Relaxed structures: P63/mmc MnAs(10-10) on R32 Ni3S2(10-11)

3 cells of MnAs(10-10) on 4 of Ni3S2(10-11), with [0001] along [10-1-2]; the film is strained by +1.0% and +0.5% in the plane and −0.8% along its normal. The learned potential PET-MAD placed the film on the substrate, for up to three pairs of terminations. DFT then relaxed up to 6 Å on each side of the interface, with the rest of the substrate held and the rest of the film rigid, and the same atoms of each slab alone.

The interface (24 As, 24 Mn, 36 Ni and 24 S atoms), relaxed in r2SCAN+rVV10:
108
Lattice="4.0603 4.0212 0 -7.9647 8.0423 0 0 0 38.4" pbc="T T F"
S 1.015 1.051 7.43
S -2.967 5.072 7.43
S 1.054 5.072 7.43
S -2.928 9.093 7.43
Ni -0.966 4.24 7.563
Ni 3.055 4.24 7.563
Ni -4.949 8.261 7.563
Ni -0.927 8.261 7.563
Ni -2.924 3.072 8.422
Ni 1.098 3.072 8.422
Ni -6.906 7.093 8.422
Ni -2.885 7.093 8.422
Ni 0.121 1.109 9.52
S -0.899 3.098 9.453
S 3.122 3.098 9.453
Ni -3.861 5.13 9.52
Ni 0.16 5.13 9.52
S -4.882 7.119 9.453
S -0.86 7.119 9.453
Ni -3.822 9.151 9.52
Ni -0.928 4.065 11.452
Ni 3.094 4.065 11.452
S -2.916 5.063 11.498
S 1.106 5.063 11.498
Ni -4.91 8.086 11.452
Ni -0.889 8.086 11.452
S -6.898 9.084 11.498
S -2.877 9.084 11.498
Ni -2.927 3.034 12.477
Ni 1.094 3.034 12.477
Ni -6.909 7.055 12.477
Ni -2.888 7.055 12.477
Ni 0.045 1.051 13.51
S -0.935 3.04 13.461
Ni 0.089 5.048 13.491
Ni -3.921 5.081 13.512
S -4.913 7.092 13.489
S -0.883 7.068 13.484
Ni -3.902 9.093 13.485
S -4.882 11.085 13.475
Ni -1.027 3.982 15.444
Ni 2.938 4.029 15.444
S -2.954 4.942 15.55
S 0.958 4.892 15.538
Ni -0.912 8.033 15.467
Ni -5.004 8.194 15.476
S -2.928 9.025 15.474
S 0.831 1.036 15.634
Ni 1.082 6.875 16.502
Ni -2.939 11.044 16.49
Ni 0.879 2.936 16.638
Ni -2.812 6.97 16.551
S -4.904 7.024 17.27
Ni -3.96 4.961 17.543
Ni -0.597 1.079 17.572
Ni -3.826 8.982 17.727
Ni -0.783 6.443 18.086
S -4.151 11.117 18.335
S 1.391 5.825 18.387
S -1.773 8.295 18.416
As 0.565 2.524 19.017
As -2.241 5.038 19.188
As -4.841 7.799 19.572
Mn 0.182 4.793 20.178
Mn -7.258 8.194 20.216
Mn -1.746 2.758 20.287
Mn -4.515 5.364 20.317
Mn -5.188 10.184 20.264
Mn -2.415 7.328 20.452
As 2.495 4.443 21.367
As -0.06 7.082 21.413
As -2.83 9.782 21.383
As -0.804 3.766 22.419
As -6.179 9.111 22.414
As -3.498 6.38 22.506
Mn -0.535 1.409 23.518
Mn 1.512 3.406 23.504
Mn -3.148 4.057 23.548
Mn -1.135 6.088 23.531
Mn -5.85 6.763 23.51
Mn -3.81 8.766 23.521
As 1.195 5.752 24.593
As -1.46 8.433 24.593
As -4.115 11.114 24.593
As 0.492 2.401 25.663
As -2.163 5.082 25.663
As -4.818 7.763 25.663
Mn -1.851 2.737 26.732
Mn 0.18 4.747 26.732
Mn -4.506 5.417 26.732
Mn -2.475 7.428 26.732
Mn -7.16 8.098 26.732
Mn -5.13 10.109 26.732
As 2.522 4.412 27.802
As -0.133 7.093 27.802
As -2.788 9.774 27.802
As -0.836 3.742 28.872
As -3.49 6.423 28.872
As -6.145 9.104 28.872
Mn -0.523 1.396 29.941
Mn 1.507 3.407 29.941
Mn -3.178 4.077 29.941
Mn -1.148 6.088 29.941
Mn -5.833 6.758 29.941
Mn -3.803 8.768 29.941
As 1.195 5.752 31.011
As -1.46 8.433 31.011
As -4.115 11.114 31.011

The strained slab of P63/mmc MnAs(10-10) alone (24 As and 24 Mn atoms), relaxed in r2SCAN+rVV10:
48
Lattice="4.0603 4.0212 0 -7.9647 8.0423 0 0 0 25.6" pbc="T T F"
As 0.459 2.359 6.934
As -2.196 5.04 6.934
As -4.851 7.721 6.934
Mn -1.839 2.739 8.025
Mn 0.101 4.66 8.026
Mn -4.494 5.42 8.025
Mn -2.554 7.341 8.026
Mn -7.148 8.101 8.025
Mn -5.208 10.022 8.026
As 2.489 4.37 8.951
As -0.166 7.051 8.951
As -2.821 9.732 8.951
As -0.869 3.7 10.199
As -3.524 6.381 10.199
As -6.179 9.062 10.199
Mn -0.564 1.347 11.187
Mn 1.482 3.373 11.187
Mn -3.219 4.027 11.187
Mn -1.173 6.053 11.187
Mn -5.874 6.708 11.187
Mn -3.828 8.734 11.187
As 1.161 5.711 12.265
As -1.494 8.391 12.265
As -4.148 11.072 12.265
As 0.459 2.36 13.335
As -2.196 5.04 13.335
As -4.851 7.721 13.335
Mn -1.884 2.695 14.404
Mn 0.146 4.705 14.404
Mn -4.539 5.376 14.404
Mn -2.509 7.386 14.404
Mn -7.194 8.056 14.404
Mn -5.164 10.067 14.404
As 2.489 4.37 15.474
As -0.166 7.051 15.474
As -2.821 9.732 15.474
As -0.869 3.7 16.544
As -3.524 6.381 16.544
As -6.179 9.062 16.544
Mn -0.556 1.354 17.613
Mn 1.474 3.365 17.613
Mn -3.211 4.035 17.613
Mn -1.181 6.046 17.613
Mn -5.866 6.716 17.613
Mn -3.836 8.727 17.613
As 1.161 5.711 18.683
As -1.494 8.391 18.683
As -4.148 11.072 18.683
